Relaxed structures: R-3c Ti2O3(01-12) on P63/mmc Ru(0001)

3 cells of Ti2O3(01-12) on 13 of Ru(0001), with [2-201] along [5-4-10]; the film is strained by +3.2% and −4.5% in the plane and +1.0% along its normal. The learned potential PET-MAD placed the film on the substrate, for up to three pairs of terminations. DFT then relaxed up to 6 Å on each side of the interface, with the rest of the substrate held and the rest of the film rigid, and the same atoms of each slab alone.

The interface (72 O, 78 Ru and 48 Ti atoms), relaxed in r2SCAN+rVV10:
198
Lattice="-1.3496 7.0126 0 -10.7966 -4.6751 0 0 0 40.32" pbc="T T F"
Ru -10.796 -3.118 7.076
Ru -8.097 -3.118 7.076
Ru -9.446 -0.78 7.076
Ru -6.747 -0.78 7.076
Ru -4.048 -0.78 7.076
Ru -10.796 1.557 7.076
Ru -8.097 1.557 7.076
Ru -5.397 1.557 7.076
Ru -2.698 1.557 7.076
Ru -6.747 3.895 7.076
Ru -4.048 3.895 7.076
Ru -1.349 3.895 7.076
Ru -2.698 6.232 7.076
Ru -9.447 -3.896 9.128
Ru -10.796 -1.558 9.128
Ru -8.097 -1.558 9.128
Ru -5.398 -1.558 9.128
Ru -9.447 0.78 9.128
Ru -6.748 0.78 9.128
Ru -4.049 0.78 9.128
Ru -1.349 0.78 9.128
Ru -8.097 3.117 9.128
Ru -5.398 3.117 9.128
Ru -2.699 3.117 9.128
Ru -4.049 5.455 9.128
Ru -1.349 5.455 9.128
Ru -10.797 -3.118 11.28
Ru -8.098 -3.118 11.28
Ru -9.448 -0.78 11.28
Ru -6.749 -0.78 11.28
Ru -4.049 -0.78 11.28
Ru -10.797 1.557 11.28
Ru -8.098 1.557 11.28
Ru -5.399 1.557 11.28
Ru -2.7 1.557 11.28
Ru -6.749 3.895 11.28
Ru -4.049 3.895 11.28
Ru -1.35 3.895 11.28
Ru -2.7 6.232 11.28
Ru -9.451 -3.883 13.419
Ru -10.803 -1.566 13.414
Ru -8.087 -1.565 13.429
Ru -5.397 -1.568 13.427
Ru -9.435 0.791 13.421
Ru -6.745 0.785 13.429
Ru -4.051 0.765 13.428
Ru -1.349 0.789 13.428
Ru -8.104 3.109 13.434
Ru -5.406 3.098 13.443
Ru -2.71 3.099 13.412
Ru -4.057 5.445 13.414
Ru -1.343 5.453 13.412
Ru -9.454 -0.774 15.481
Ru -6.738 -0.758 15.526
Ru -10.792 1.593 15.497
Ru -6.756 3.881 15.549
Ru -4.049 3.881 15.533
Ru -1.361 3.884 15.511
Ru -2.7 6.229 15.483
Ru -10.793 -3.111 15.578
Ru -8.096 -3.111 15.59
Ru -4.044 -0.816 15.559
Ru -5.382 1.539 15.593
Ru -2.71 1.538 15.573
Ru -8.085 1.551 15.586
Ru -1.345 5.497 17.533
Ru -5.382 -1.626 17.61
Ru -10.835 -1.467 17.612
Ru -8.099 -1.495 17.607
Ru -9.479 0.768 17.58
Ru -1.333 0.781 17.625
Ru -2.677 3.069 17.586
Ru -3.996 5.368 17.639
Ru -9.482 -3.872 17.669
Ru -3.96 0.703 17.706
Ru -6.736 0.757 17.698
Ru -8.075 3.139 17.676
Ru -5.355 3.123 17.65
Ti -8.037 -2.228 19.831
Ti -4.31 -1.866 19.821
Ti -8.763 1.154 19.805
Ti -4.983 1.814 19.829
Ti -1.13 1.899 19.823
O -9.788 -3.109 19.913
O -11.429 -0.908 19.89
O -3.948 0.077 19.855
O -6.717 0.907 19.882
O -8.349 3.062 19.869
O -3.595 4.93 19.899
Ti -1.744 5.548 19.871
O -6.164 -1.677 20.825
O -10.609 1.389 20.833
O -3.009 2.267 20.803
O -8.69 -0.584 20.878
O -1.059 0.21 20.909
O -5.595 3.399 20.913
Ti -9.832 -3.942 21.633
Ti -10.597 -0.488 21.59
Ti -6.709 0.005 21.629
Ti -2.991 0.382 21.581
Ti -7.47 3.455 21.625
Ti -3.571 3.951 21.605
O -1.809 4.626 22.042
O -8.128 -3.188 22.11
O -5.003 0.785 22.085
O -10.911 -2.288 22.17
O -3.324 -1.428 22.163
O -7.779 1.645 22.174
O -7.278 -0.655 23.433
O -11.787 2.449 23.447
O -4.135 3.261 23.424
O -10.162 0.205 23.461
O -2.532 1.004 23.451
O -7.024 4.111 23.466
Ti -7.672 -2.532 23.893
Ti -8.365 0.985 23.916
Ti -4.519 1.384 23.883
Ti -0.721 1.758 23.91
Ti -5.219 4.892 23.907
Ti -1.368 5.245 23.87
O -9.575 -2.291 24.594
O -6.422 1.61 24.595
O -3.274 5.508 24.584
O -4.572 -0.465 24.688
O -9.066 2.639 24.702
O -1.424 3.413 24.689
Ti -10.282 -0.627 25.322
Ti -2.635 0.152 25.322
Ti -7.133 3.269 25.322
Ti -9.644 -4.113 25.375
Ti -6.495 -0.217 25.375
Ti -3.346 3.679 25.375
O -6.868 -2.102 25.782
O -8.497 0.158 25.784
O -0.85 0.937 25.784
O -11.367 1.015 25.782
O -3.719 1.794 25.782
O -5.348 4.054 25.784
O -9.147 -3.507 27.194
O -10.778 -1.246 27.195
O -3.131 -0.467 27.195
O -5.998 0.389 27.194
O -7.629 2.65 27.195
O -2.849 4.285 27.194
Ti -7.999 0.766 27.603
Ti -0.351 1.545 27.603
Ti -4.85 4.662 27.603
Ti -7.366 -2.722 27.653
Ti -4.216 1.174 27.653
Ti -1.068 5.07 27.653
O -5.437 -2.095 28.298
O -9.935 1.022 28.298
O -2.288 1.801 28.298
O -8.098 -1.063 28.433
O -4.949 2.833 28.433
O -1.8 6.729 28.433
Ti -6.102 -0.396 29.043
Ti -10.6 2.721 29.043
Ti -2.953 3.5 29.043
Ti -10.02 -0.809 29.127
Ti -2.373 -0.03 29.127
Ti -6.871 3.087 29.127
O -10.361 -2.695 29.521
O -7.212 1.201 29.521
O -4.063 5.097 29.521
O -4.342 0.366 29.555
O -8.841 3.483 29.555
O -1.193 4.262 29.555
O -6.474 -1.078 30.918
O -9.355 -0.23 30.895
O -1.707 0.549 30.895
O -10.972 2.039 30.918
O -3.325 2.818 30.918
O -6.206 3.666 30.895
Ti -11.314 0.112 31.383
Ti -3.667 0.891 31.383
Ti -8.165 4.008 31.383
Ti -10.734 -3.344 31.466
Ti -7.585 0.552 31.466
Ti -4.436 4.448 31.466
O -8.749 -2.742 32.156
O -5.6 1.154 32.156
O -2.451 5.05 32.156
O -3.747 -0.896 32.252
O -8.246 2.221 32.252
O -0.598 3 32.252
Ti -9.256 -0.939 32.736
Ti -5.746 -0.813 32.708
Ti -1.609 -0.16 32.736
Ti -10.245 2.303 32.708
Ti -6.107 2.957 32.736
Ti -2.597 3.082 32.708
O -10.67 -4.272 33.279
O -7.521 -0.376 33.279
O -10.365 0.506 33.261
O -2.717 1.285 33.261
O -4.372 3.52 33.279
O -7.216 4.402 33.261

The strained slab of R-3c Ti2O3(01-12) alone (72 O and 48 Ti atoms), relaxed in r2SCAN+rVV10:
120
Lattice="-1.3496 7.0126 0 -10.7966 -4.6751 0 0 0 26.88" pbc="T T F"
O -11.479 -0.692 6.636
O -3.832 0.088 6.635
O -8.331 3.205 6.635
O -9.816 -2.957 6.692
O -6.667 0.94 6.692
O -3.518 4.835 6.692
Ti -8.081 -2.366 7.208
Ti -3.962 -1.704 7.225
Ti -8.461 1.412 7.225
Ti -4.931 1.53 7.208
Ti -0.813 2.191 7.225
Ti -1.782 5.426 7.208
O -5.956 -1.619 7.727
O -10.455 1.498 7.726
O -2.807 2.277 7.727
O -8.643 -0.583 7.77
O -0.996 0.196 7.77
O -5.494 3.313 7.77
Ti -9.826 -3.89 8.501
Ti -10.54 -0.363 8.479
Ti -6.677 0.006 8.5
Ti -2.893 0.415 8.478
Ti -7.391 3.532 8.478
Ti -3.528 3.902 8.501
O -7.999 -3.109 9.028
O -4.85 0.787 9.028
O -1.701 4.683 9.028
O -10.87 -2.25 9.059
O -7.72 1.646 9.059
O -4.572 5.542 9.06
O -7.144 -0.644 10.399
O -10.029 0.203 10.403
O -2.382 0.982 10.403
O -11.643 2.473 10.399
O -3.995 3.252 10.399
O -6.88 4.099 10.403
Ti -7.503 -2.505 10.865
Ti -8.247 0.979 10.878
Ti -4.354 1.391 10.865
Ti -0.6 1.758 10.878
Ti -5.098 4.875 10.878
Ti -1.205 5.286 10.865
O -9.431 -2.277 11.52
O -6.282 1.619 11.52
O -3.133 5.514 11.52
O -4.439 -0.469 11.638
O -8.938 2.647 11.638
O -1.29 3.427 11.638
Ti -9.499 -4.105 12.327
Ti -10.137 -0.62 12.274
Ti -6.35 -0.209 12.327
Ti -2.49 0.159 12.274
Ti -6.988 3.276 12.274
Ti -3.201 3.687 12.327
O -6.723 -2.094 12.734
O -8.352 0.166 12.736
O -0.705 0.945 12.736
O -11.222 1.023 12.734
O -3.574 1.802 12.734
O -5.204 4.062 12.736
O -9.002 -3.499 14.147
O -10.633 -1.238 14.147
O -2.986 -0.459 14.147
O -5.853 0.397 14.147
O -7.484 2.658 14.147
O -2.704 4.293 14.147
Ti -11.003 -3.123 14.555
Ti -7.221 -2.715 14.605
Ti -11.719 0.402 14.605
Ti -7.854 0.773 14.555
Ti -4.072 1.181 14.605
Ti -4.705 4.669 14.555
O -5.292 -2.088 15.25
O -9.79 1.029 15.25
O -2.143 1.808 15.25
O -7.953 -1.056 15.385
O -4.804 2.84 15.385
O -1.655 6.736 15.385
Ti -5.957 -0.388 15.995
Ti -10.456 2.728 15.995
Ti -2.808 3.508 15.995
Ti -9.876 -0.802 16.079
Ti -2.228 -0.022 16.079
Ti -6.727 3.094 16.079
O -10.216 -2.687 16.474
O -4.197 0.374 16.508
O -7.067 1.209 16.474
O -8.696 3.491 16.508
O -1.048 4.27 16.508
O -3.918 5.105 16.474
O -9.21 -0.223 17.848
O -1.563 0.556 17.848
O -6.061 3.673 17.848
O -6.329 -1.07 17.871
O -10.828 2.047 17.871
O -3.18 2.826 17.871
Ti -11.169 0.119 18.335
Ti -3.522 0.899 18.335
Ti -8.02 4.015 18.335
Ti -10.59 -3.336 18.419
Ti -7.441 0.56 18.419
Ti -4.292 4.456 18.419
O -8.604 -2.734 19.109
O -5.455 1.161 19.109
O -2.306 5.057 19.109
O -11.25 -1.667 19.205
O -3.602 -0.888 19.205
O -8.101 2.228 19.205
Ti -9.111 -0.931 19.689
Ti -5.602 -0.806 19.66
Ti -1.464 -0.152 19.689
Ti -10.1 2.311 19.66
Ti -5.962 2.964 19.689
Ti -2.453 3.09 19.66
O -10.525 -4.264 20.232
O -7.376 -0.368 20.232
O -10.22 0.513 20.213
O -2.573 1.292 20.213
O -4.227 3.528 20.232
O -7.071 4.409 20.213
